Relaxed surfaces of PdBi3 (P2/c)

Miller indices refer to the conventional cell with roughly a = 9.8 Å, b = 6.7 Å, c = 6.8 Å, beta = 97.3°. A slab's termination, or an adsorbate's site, needn't be the most stable one. Unless it was free, the lattice is the bulk crystal's, which may come from another functional.

A (100) slab (12 Bi and 4 Pd atoms), relaxed in RPBE:
16
Lattice="6.865 0 0 0 6.8236 0 0 0 21.2255" pbc="T T F"
Bi 3.498 0.56 7.317
Bi 1.114 2.845 7.318
Bi 4.547 3.979 7.318
Bi 0.066 6.263 7.317
Pd 5.737 1.706 8.81
Pd 2.304 5.118 8.81
Bi 4.018 0.043 10.613
Bi 0.586 3.369 10.613
Bi 4.018 3.454 10.613
Bi 0.586 6.781 10.613
Pd 2.3 1.706 12.416
Pd 5.732 5.118 12.416
Bi 4.538 0.56 13.908
Bi 0.057 2.845 13.907
Bi 3.49 3.979 13.907
Bi 1.106 6.263 13.908

A (100) slab with O added as an adsorbate (12 Bi, 1 O and 4 Pd atoms), relaxed in RPBE with the first 10 atoms held:
17
Lattice="0 6.8236 0 -6.865 0 0 0 0 21.2255" pbc="T T F"
Bi -3.367 0.56 6.067
Bi -5.751 2.845 6.068
Bi -2.318 3.979 6.068
Bi -6.8 6.263 6.067
Pd -1.128 1.706 7.56
Pd -4.561 5.118 7.56
Bi -2.847 0.043 9.363
Bi -6.279 3.369 9.363
Bi -2.847 3.454 9.363
Bi -6.279 6.781 9.363
Pd -4.613 1.725 11.099
Pd -1.087 5.07 11.134
Bi -2.586 0.323 12.749
Bi -3.179 3.691 12.74
Bi -6.671 2.988 12.765
Bi -6.016 6.464 12.762
O -5.193 4.479 13.583

A (100) slab (12 Bi and 4 Pd atoms), relaxed in RPBE with the first 10 atoms held:
16
Lattice="0 6.8236 0 -6.865 0 0 0 0 21.2255" pbc="T T F"
Bi -3.367 0.56 6.067
Bi -5.751 2.845 6.068
Bi -2.318 3.979 6.068
Bi -6.8 6.263 6.067
Pd -1.128 1.706 7.56
Pd -4.561 5.118 7.56
Bi -2.847 0.043 9.363
Bi -6.279 3.369 9.363
Bi -2.847 3.454 9.363
Bi -6.279 6.781 9.363
Pd -4.566 1.702 11.149
Pd -1.135 5.124 11.161
Bi -2.467 0.429 12.747
Bi -6.66 2.994 12.739
Bi -3.238 3.824 12.738
Bi -5.897 6.407 12.746

A (100) slab with OH added as an adsorbate (12 Bi, 1 H, 1 O and 4 Pd atoms), relaxed in RPBE with the first 10 atoms held:
18
Lattice="0 6.8236 0 -6.865 0 0 0 0 21.2255" pbc="T T F"
Bi -3.367 0.56 6.067
Bi -5.751 2.845 6.068
Bi -2.318 3.979 6.068
Bi -6.8 6.263 6.067
Pd -1.128 1.706 7.56
Pd -4.561 5.118 7.56
Bi -2.847 0.043 9.363
Bi -6.279 3.369 9.363
Bi -2.847 3.454 9.363
Bi -6.279 6.781 9.363
Pd -4.521 1.699 11.16
Pd -1.113 5.061 11.203
Bi -5.613 6.097 12.649
Bi -2.31 0.513 12.687
Bi -6.762 2.788 12.68
Bi -3.199 3.799 12.785
O -6.378 6.622 14.636
H -5.63 6.782 15.24

A (100) slab (12 Bi and 4 Pd atoms), relaxed in RPBE with the first 10 atoms held:
16
Lattice="0 6.8236 0 -6.865 0 0 0 0 21.2255" pbc="T T F"
Bi -3.367 0.56 6.067
Bi -5.751 2.845 6.068
Bi -2.318 3.979 6.068
Bi -6.8 6.263 6.067
Pd -1.128 1.706 7.56
Pd -4.561 5.118 7.56
Bi -2.847 0.043 9.363
Bi -6.279 3.369 9.363
Bi -2.847 3.454 9.363
Bi -6.279 6.781 9.363
Pd -4.562 1.706 11.17
Pd -1.135 5.123 11.169
Bi -2.344 0.555 12.686
Bi -6.794 2.873 12.674
Bi -3.358 3.962 12.683
Bi -5.775 6.281 12.687
